Relaxed structures: R-3m CdCl2(0001) on I-42d AgGaTe2(101)

11 cells of CdCl2(0001) on 3 of AgGaTe2(101), with [10-10] along [010]; the film is strained by −3.2% and −5.0% in the plane and +4.5% along its normal. The learned potential PET-MAD placed the film on the substrate, for up to three pairs of terminations. DFT then relaxed up to 6 Å on each side of the interface, with the rest of the substrate held and the rest of the film rigid, and the same atoms of each slab alone.

The interface (24 Ag, 44 Cd, 88 Cl, 24 Ga and 48 Te atoms), relaxed in r2SCAN+rVV10:
228
Lattice="6.3196 0 0 -3.1598 20.4336 0 0 0 60.48" pbc="T T F"
Te 1.66 1.263 7.566
Te 4.82 8.074 7.566
Te 1.66 14.886 7.566
Te 1.593 5.488 8.507
Te -1.567 12.3 8.507
Te 1.593 19.111 8.507
Ga 2.767 3.211 8.776
Ga -0.392 10.022 8.776
Ga 2.767 16.833 8.776
Ga -0.028 0.601 9.434
Ga 3.132 7.412 9.434
Ga -0.028 14.223 9.434
Te 4.864 2.736 10.198
Te 1.704 9.548 10.198
Te -1.456 16.359 10.198
Ag 0.142 4.957 10.814
Ag 3.301 11.768 10.814
Ag 0.142 18.579 10.814
Te 1.432 0.058 11.574
Te 4.592 6.869 11.574
Te 1.432 13.68 11.574
Ag 3.129 2.126 12.278
Ag -0.031 8.937 12.278
Ag 3.129 15.748 12.278
Te 1.58 4.276 13.092
Te -1.58 11.087 13.092
Te 1.58 17.898 13.092
Ga 3.16 6.293 13.693
Ga 0 13.104 13.693
Ga 3.16 19.915 13.693
Te 4.852 1.551 14.393
Te 1.692 8.362 14.393
Te -1.468 15.173 14.393
Ga 0 3.62 15.092
Ga 3.16 10.432 15.092
Ga 0 17.243 15.092
Te 4.74 5.638 15.693
Te 1.58 12.449 15.693
Te -1.58 19.26 15.693
Ag 3.16 0.948 16.492
Ag 0 7.759 16.492
Ag 3.16 14.57 16.492
Te 1.468 3.017 17.192
Te 4.628 9.828 17.192
Te 1.468 16.639 17.192
Ag 3.16 5.086 17.892
Ag 0 11.897 17.892
Ag 3.16 18.709 17.892
Te 4.74 0.396 18.691
Te 1.58 7.207 18.691
Te -1.58 14.019 18.691
Ga 0 2.414 19.291
Ga 3.16 9.225 19.291
Ga 0 16.036 19.291
Te 4.852 4.483 19.991
Te 1.692 11.294 19.991
Te -1.468 18.105 19.991
Ga 0 6.552 20.691
Ga 3.16 13.363 20.691
Ga 0 20.174 20.691
Te 1.58 1.758 21.291
Te 4.74 8.569 21.291
Te 1.58 15.381 21.291
Ag 3.16 3.879 22.09
Ag 0 10.691 22.09
Ag 3.16 17.502 22.09
Te 1.468 5.949 22.79
Te -1.692 12.76 22.79
Te 1.468 19.571 22.79
Ag 0 1.207 23.49
Ag 3.16 8.018 23.49
Ag 0 14.829 23.49
Te 4.76 3.337 24.289
Te 1.61 10.154 24.286
Te -1.552 16.961 24.283
Ga 0.025 5.334 24.907
Ga 3.192 12.149 24.914
Ga 0.026 18.962 24.91
Te 4.904 7.452 25.545
Te 1.72 0.629 25.564
Te 1.727 14.254 25.558
Ga 3.239 2.665 26.325
Ga 0.107 9.481 26.332
Ga 3.249 16.29 26.318
Te 1.722 4.79 26.863
Te -1.426 11.6 26.873
Te 1.736 18.422 26.857
Ag 2.874 7.361 27.322
Ag 6.012 0.579 27.367
Ag -0.303 14.181 27.353
Ag -0.098 17.026 28.11
Ag -0.122 3.434 28.152
Ag 3.079 10.197 28.152
Te 0.966 8.742 28.65
Te -2.217 15.595 28.65
Te 4.088 1.977 28.661
Cl 2.42 3.579 31.697
Cl -0.719 5.418 31.663
Cl 2.436 7.295 31.701
Cl -0.796 9.166 31.735
Cl 2.428 11.017 31.7
Cl -0.735 12.895 31.696
Cl 2.451 18.444 31.706
Cl -0.709 20.283 31.71
Cl 5.646 1.702 31.768
Cl 2.394 14.721 31.756
Cl -0.687 16.595 31.78
Cd 3.481 1.721 33.207
Cd 3.483 5.434 33.191
Cd 0.298 7.287 33.179
Cd 0.298 11.024 33.193
Cd 3.471 12.862 33.222
Cd 3.475 16.588 33.228
Cd 0.331 3.591 33.252
Cd 3.445 9.156 33.269
Cd 0.31 14.719 33.3
Cd 0.349 18.455 33.263
Cd -2.811 20.279 33.264
Cl 4.515 3.588 34.731
Cl 1.365 5.46 34.73
Cl 4.52 7.275 34.733
Cl 1.319 9.149 34.726
Cl 1.39 1.726 34.762
Cl 4.516 11.021 34.75
Cl 1.354 12.837 34.759
Cl -1.822 14.72 34.763
Cl 1.383 16.593 34.785
Cl -1.787 18.431 34.772
Cl 1.373 20.316 34.763
Cl 3.499 1.724 37.762
Cl 0.34 3.582 37.762
Cl 3.499 5.439 37.762
Cl 0.34 7.297 37.762
Cl 3.499 9.154 37.762
Cl 0.34 11.012 37.762
Cl 3.499 12.869 37.762
Cl 0.34 14.727 37.762
Cl 3.499 16.585 37.762
Cl 0.34 18.442 37.762
Cl -2.82 20.3 37.762
Cd 1.384 1.725 39.285
Cd 4.543 3.583 39.285
Cd 1.384 5.44 39.285
Cd 4.543 7.298 39.285
Cd 1.383 9.155 39.285
Cd 4.543 11.013 39.285
Cd 1.383 12.871 39.285
Cd -1.776 14.728 39.285
Cd 1.384 16.586 39.285
Cd -1.776 18.443 39.285
Cd 1.384 20.301 39.285
Cl 5.589 1.727 40.807
Cl 2.429 3.584 40.807
Cl -0.731 5.442 40.807
Cl 2.429 7.299 40.807
Cl -0.731 9.157 40.807
Cl 2.429 11.015 40.807
Cl -0.731 12.872 40.807
Cl 2.429 14.73 40.807
Cl -0.731 16.587 40.807
Cl 2.429 18.445 40.807
Cl -0.731 20.303 40.807
Cl 1.393 1.724 43.812
Cl 4.553 3.582 43.812
Cl 1.393 5.439 43.812
Cl 4.553 7.297 43.812
Cl 1.393 9.154 43.812
Cl 4.553 11.012 43.812
Cl 1.393 12.869 43.812
Cl -1.767 14.727 43.812
Cl 1.393 16.585 43.812
Cl -1.767 18.442 43.812
Cl 1.393 20.3 43.812
Cd 5.596 1.725 45.335
Cd 2.437 3.583 45.335
Cd -0.723 5.44 45.335
Cd 2.437 7.298 45.335
Cd -0.723 9.155 45.335
Cd 2.437 11.013 45.335
Cd -0.723 12.871 45.335
Cd 2.437 14.728 45.335
Cd -0.723 16.586 45.335
Cd 2.437 18.443 45.335
Cd -0.723 20.301 45.335
Cl 3.482 1.727 46.857
Cl 0.322 3.584 46.857
Cl 3.482 5.442 46.857
Cl 0.322 7.299 46.857
Cl 3.482 9.157 46.857
Cl 0.322 11.015 46.857
Cl 3.482 12.872 46.857
Cl 0.322 14.73 46.857
Cl 3.482 16.587 46.857
Cl 0.322 18.445 46.857
Cl -2.837 20.303 46.857
Cl 5.611 1.719 49.896
Cl 2.452 3.577 49.896
Cl -0.708 5.435 49.896
Cl 2.452 7.292 49.896
Cl -0.708 9.15 49.896
Cl 2.452 11.008 49.896
Cl -0.708 12.865 49.896
Cl 2.452 14.723 49.896
Cl -0.708 16.58 49.896
Cl 2.452 18.438 49.896
Cl -0.708 20.296 49.896
Cd 3.497 1.723 51.413
Cd 0.338 3.581 51.413
Cd 3.497 5.438 51.413
Cd 0.338 7.296 51.413
Cd 3.497 9.153 51.413
Cd 0.338 11.011 51.413
Cd 3.497 12.869 51.413
Cd 0.338 14.726 51.413
Cd 3.497 16.584 51.413
Cd 0.337 18.442 51.413
Cd -2.822 20.299 51.413
Cl 1.382 1.723 52.938
Cl 4.542 3.58 52.938
Cl 1.382 5.438 52.938
Cl 4.542 7.296 52.938
Cl 1.382 9.153 52.938
Cl 4.542 11.011 52.938
Cl 1.382 12.868 52.938
Cl -1.778 14.726 52.938
Cl 1.382 16.584 52.938
Cl -1.778 18.441 52.938
Cl 1.382 20.299 52.938

The strained slab of R-3m CdCl2(0001) alone (44 Cd and 88 Cl atoms), relaxed in r2SCAN+rVV10:
132
Lattice="6.3196 0 0 -3.1598 20.4336 0 0 0 34.56" pbc="T T F"
Cl 5.586 1.721 6.657
Cl 2.426 3.579 6.657
Cl -0.734 5.436 6.657
Cl 2.426 7.294 6.657
Cl -0.734 9.152 6.657
Cl 2.426 11.009 6.657
Cl -0.734 12.867 6.657
Cl 2.426 14.725 6.657
Cl -0.734 16.582 6.657
Cl 2.426 18.44 6.657
Cl -0.734 20.297 6.657
Cd 3.472 1.723 8.184
Cd 0.312 3.58 8.184
Cd 3.472 5.438 8.184
Cd 0.312 7.296 8.184
Cd 3.472 9.153 8.184
Cd 0.312 11.011 8.184
Cd 3.472 12.868 8.184
Cd 0.312 14.726 8.184
Cd 3.472 16.584 8.184
Cd 0.312 18.441 8.184
Cd -2.848 20.299 8.184
Cl 1.356 1.724 9.701
Cl 4.516 3.582 9.701
Cl 1.356 5.439 9.701
Cl 4.516 7.297 9.701
Cl 1.356 9.155 9.701
Cl 4.516 11.012 9.701
Cl 1.356 12.87 9.701
Cl -1.803 14.727 9.701
Cl 1.356 16.585 9.701
Cl -1.803 18.443 9.701
Cl 1.356 20.3 9.701
Cl 3.49 1.724 12.727
Cl 0.33 3.582 12.727
Cl 3.49 5.439 12.727
Cl 0.33 7.297 12.727
Cl 3.49 9.155 12.727
Cl 0.33 11.012 12.727
Cl 3.49 12.87 12.727
Cl 0.33 14.727 12.727
Cl 3.49 16.585 12.727
Cl 0.33 18.443 12.727
Cl -2.83 20.3 12.727
Cd 1.374 1.725 14.25
Cd 4.534 3.583 14.25
Cd 1.374 5.441 14.25
Cd 4.534 7.298 14.25
Cd 1.374 9.156 14.25
Cd 4.534 11.013 14.25
Cd 1.374 12.871 14.25
Cd -1.786 14.729 14.25
Cd 1.374 16.586 14.25
Cd -1.786 18.444 14.25
Cd 1.374 20.301 14.25
Cl 5.579 1.727 15.772
Cl 2.419 3.585 15.772
Cl -0.741 5.442 15.772
Cl 2.419 7.3 15.772
Cl -0.741 9.157 15.772
Cl 2.419 11.015 15.772
Cl -0.741 12.873 15.772
Cl 2.419 14.73 15.772
Cl -0.741 16.588 15.772
Cl 2.419 18.445 15.772
Cl -0.741 20.303 15.772
Cl 1.383 1.724 18.777
Cl 4.543 3.582 18.777
Cl 1.383 5.439 18.777
Cl 4.543 7.297 18.777
Cl 1.383 9.155 18.777
Cl 4.543 11.012 18.777
Cl 1.383 12.87 18.777
Cl -1.777 14.727 18.777
Cl 1.383 16.585 18.777
Cl -1.777 18.443 18.777
Cl 1.383 20.3 18.777
Cd 5.587 1.725 20.299
Cd 2.427 3.583 20.299
Cd -0.733 5.441 20.299
Cd 2.427 7.298 20.299
Cd -0.733 9.156 20.299
Cd 2.427 11.013 20.299
Cd -0.733 12.871 20.299
Cd 2.427 14.729 20.299
Cd -0.733 16.586 20.299
Cd 2.427 18.444 20.299
Cd -0.733 20.301 20.299
Cl 3.473 1.727 21.822
Cl 0.313 3.585 21.822
Cl 3.473 5.442 21.822
Cl 0.313 7.3 21.822
Cl 3.473 9.157 21.822
Cl 0.313 11.015 21.822
Cl 3.473 12.873 21.822
Cl 0.313 14.73 21.822
Cl 3.472 16.588 21.822
Cl 0.313 18.445 21.822
Cl -2.847 20.303 21.822
Cl 5.602 1.72 24.861
Cl 2.442 3.578 24.861
Cl -0.718 5.435 24.861
Cl 2.442 7.293 24.861
Cl -0.718 9.15 24.861
Cl 2.442 11.008 24.861
Cl -0.718 12.866 24.861
Cl 2.442 14.723 24.861
Cl -0.718 16.581 24.861
Cl 2.442 18.438 24.861
Cl -0.718 20.296 24.861
Cd 3.488 1.723 26.378
Cd 0.328 3.581 26.378
Cd 3.488 5.439 26.378
Cd 0.328 7.296 26.378
Cd 3.488 9.154 26.378
Cd 0.328 11.011 26.378
Cd 3.488 12.869 26.378
Cd 0.328 14.727 26.378
Cd 3.488 16.584 26.378
Cd 0.328 18.442 26.378
Cd -2.832 20.299 26.378
Cl 1.372 1.723 27.903
Cl 4.532 3.581 27.903
Cl 1.372 5.438 27.903
Cl 4.532 7.296 27.903
Cl 1.372 9.154 27.903
Cl 4.532 11.011 27.903
Cl 1.372 12.869 27.903
Cl -1.788 14.726 27.903
Cl 1.372 16.584 27.903
Cl -1.788 18.442 27.903
Cl 1.372 20.299 27.903

The interface (24 Ag, 44 Cd, 88 Cl, 24 Ga and 48 Te atoms), relaxed in r2SCAN+rVV10:
228
Lattice="6.3196 0 0 -3.1598 20.4336 0 0 0 60.48" pbc="T T F"
Te 4.111 4.024 7.523
Te 0.951 10.835 7.523
Te -2.209 17.647 7.523
Ag -0.165 2.561 8.247
Ag 2.995 9.372 8.247
Ag -0.165 16.183 8.247
Ag -0.354 5.405 8.952
Ag 2.805 12.217 8.952
Ag -0.354 19.028 8.952
Te 1.735 1.196 9.434
Te 4.895 8.007 9.434
Te 1.735 14.819 9.434
Ga 3.245 3.36 9.883
Ga 0.085 10.172 9.883
Ga 3.245 16.983 9.883
Te 1.73 5.393 10.699
Te -1.43 12.204 10.699
Te 1.73 19.015 10.699
Ga 0.014 0.698 11.376
Ga 3.174 7.51 11.376
Ga 0.014 14.321 11.376
Te 4.747 2.707 11.964
Te 1.588 9.518 11.964
Te -1.572 16.329 11.964
Ag 0 4.827 12.781
Ag 3.16 11.638 12.781
Ag 0 18.45 12.781
Te 1.468 0.085 13.481
Te 4.628 6.896 13.481
Te 1.468 13.708 13.481
Ag 3.16 2.155 14.181
Ag 0 8.966 14.181
Ag 3.16 15.777 14.181
Te 1.58 4.276 14.98
Te -1.58 11.087 14.98
Te 1.58 17.898 14.98
Ga 3.16 6.293 15.58
Ga 0 13.104 15.58
Ga 3.16 19.915 15.58
Te 4.852 1.551 16.28
Te 1.692 8.362 16.28
Te -1.468 15.173 16.28
Ga 0 3.62 16.98
Ga 3.16 10.432 16.98
Ga 0 17.243 16.98
Te 4.74 5.638 17.581
Te 1.58 12.449 17.581
Te -1.58 19.26 17.581
Ag 3.16 0.948 18.38
Ag 0 7.759 18.38
Ag 3.16 14.57 18.38
Te 1.468 3.017 19.079
Te 4.628 9.828 19.079
Te 1.468 16.639 19.079
Ag 3.16 5.086 19.779
Ag 0 11.897 19.779
Ag 3.16 18.709 19.779
Te 4.74 0.396 20.578
Te 1.58 7.207 20.578
Te -1.58 14.019 20.578
Ga 0 2.414 21.179
Ga 3.16 9.225 21.179
Ga 0 16.036 21.179
Te 4.852 4.483 21.879
Te 1.692 11.294 21.879
Te -1.468 18.105 21.879
Ga 0 6.552 22.578
Ga 3.16 13.363 22.578
Ga 0 20.174 22.578
Te 1.58 1.758 23.179
Te 4.74 8.569 23.179
Te 1.58 15.381 23.179
Ag 3.148 3.904 24.015
Ag -0.02 10.72 24.005
Ag 3.146 17.527 24.012
Te 1.432 5.978 24.689
Te -1.737 12.785 24.692
Te 1.434 19.6 24.691
Ag 0.194 1.032 25.474
Ag 3.337 7.862 25.47
Ag 0.176 14.659 25.462
Te 4.891 3.245 26.067
Te 1.694 10.058 26.077
Te -1.435 16.873 26.068
Ga -0.038 5.408 26.804
Ga 3.097 12.214 26.793
Ga -0.027 19.025 26.809
Ga 2.785 2.786 27.447
Ga 2.783 16.406 27.449
Ga -0.409 9.609 27.472
Te 1.623 0.515 27.782
Te 4.76 7.326 27.778
Te 1.601 14.143 27.772
Te 1.717 4.772 28.602
Te -1.518 11.575 28.63
Te 1.699 18.371 28.627
Cl -0.004 0.361 31.735
Cl 3.16 2.245 31.734
Cl 0.045 7.8 31.74
Cl 3.2 9.632 31.745
Cl 3.21 13.368 31.712
Cl 0.044 15.214 31.696
Cl 3.207 17.077 31.733
Cl -0.034 4.082 31.795
Cl 3.195 5.945 31.787
Cl 0.096 11.495 31.777
Cl -0.032 18.969 31.761
Cd 4.251 11.506 33.224
Cd -2.066 15.22 33.236
Cd 1.059 17.084 33.204
Cd 4.203 0.38 33.253
Cd 1.042 2.216 33.252
Cd 4.203 4.08 33.327
Cd 1.06 5.94 33.272
Cd 4.249 7.8 33.277
Cd 1.104 9.638 33.301
Cd 1.103 13.38 33.258
Cd -2.118 18.947 33.294
Cl 2.124 15.246 34.75
Cl 2.092 0.382 34.787
Cl 5.253 2.2 34.8
Cl 2.079 4.069 34.798
Cl 5.277 5.952 34.812
Cl 2.123 7.783 34.804
Cl -1.035 9.663 34.781
Cl 2.156 11.524 34.779
Cl -1.03 13.368 34.754
Cl -1.036 17.072 34.764
Cl 2.079 18.932 34.764
Cl 4.25 0.367 37.791
Cl 1.09 2.225 37.791
Cl 4.25 4.083 37.791
Cl 1.09 5.94 37.791
Cl 4.25 7.798 37.791
Cl 1.09 9.655 37.791
Cl 4.25 11.513 37.791
Cl 1.09 13.371 37.791
Cl -2.07 15.228 37.791
Cl 1.09 17.086 37.791
Cl -2.07 18.943 37.791
Cd 2.134 0.368 39.314
Cd 5.294 2.226 39.314
Cd 2.134 4.084 39.314
Cd 5.294 5.941 39.314
Cd 2.134 7.799 39.314
Cd -1.026 9.656 39.314
Cd 2.134 11.514 39.314
Cd -1.026 13.372 39.314
Cd 2.134 15.229 39.314
Cd -1.026 17.087 39.314
Cd 2.134 18.945 39.314
Cl 0.02 0.37 40.836
Cl 3.18 2.228 40.836
Cl 0.02 4.085 40.836
Cl 3.179 5.943 40.836
Cl 0.02 7.801 40.836
Cl 3.179 9.658 40.836
Cl 0.02 11.516 40.836
Cl 3.18 13.373 40.836
Cl 0.02 15.231 40.836
Cl 3.179 17.088 40.836
Cl 0.02 18.946 40.836
Cl 2.144 0.367 43.841
Cl 5.303 2.225 43.841
Cl 2.144 4.083 43.841
Cl 5.303 5.94 43.841
Cl 2.144 7.798 43.841
Cl -1.016 9.655 43.841
Cl 2.144 11.513 43.841
Cl -1.016 13.371 43.841
Cl 2.144 15.228 43.841
Cl -1.016 17.086 43.841
Cl 2.143 18.943 43.841
Cd 0.027 0.368 45.364
Cd 3.187 2.226 45.364
Cd 0.028 4.084 45.364
Cd 3.187 5.941 45.364
Cd 0.028 7.799 45.364
Cd 3.187 9.656 45.364
Cd 0.028 11.514 45.364
Cd 3.187 13.372 45.364
Cd 0.028 15.229 45.364
Cd 3.187 17.087 45.364
Cd 0.028 18.945 45.364
Cl 4.233 0.37 46.886
Cl 1.073 2.228 46.886
Cl 4.233 4.085 46.886
Cl 1.073 5.943 46.886
Cl 4.233 7.801 46.886
Cl 1.073 9.658 46.886
Cl 4.233 11.516 46.886
Cl 1.073 13.373 46.886
Cl -2.087 15.231 46.886
Cl 1.073 17.088 46.886
Cl -2.087 18.946 46.886
Cl 0.042 0.363 49.926
Cl 3.202 2.221 49.926
Cl 0.042 4.078 49.926
Cl 3.202 5.936 49.926
Cl 0.042 7.793 49.926
Cl 3.202 9.651 49.926
Cl 0.042 11.509 49.926
Cl 3.202 13.366 49.926
Cl 0.042 15.224 49.926
Cl 3.202 17.081 49.926
Cl 0.042 18.939 49.926
Cd 4.248 0.367 51.443
Cd 1.088 2.224 51.443
Cd 4.248 4.082 51.443
Cd 1.088 5.939 51.443
Cd 4.248 7.797 51.443
Cd 1.088 9.655 51.443
Cd 4.248 11.512 51.443
Cd 1.088 13.37 51.443
Cd -2.072 15.227 51.443
Cd 1.088 17.085 51.443
Cd -2.072 18.943 51.443
Cl 2.132 0.366 52.968
Cl 5.292 2.224 52.968
Cl 2.132 4.082 52.968
Cl 5.292 5.939 52.968
Cl 2.132 7.797 52.968
Cl -1.027 9.654 52.968
Cl 2.132 11.512 52.968
Cl -1.027 13.37 52.968
Cl 2.132 15.227 52.968
Cl -1.027 17.085 52.968
Cl 2.132 18.942 52.968
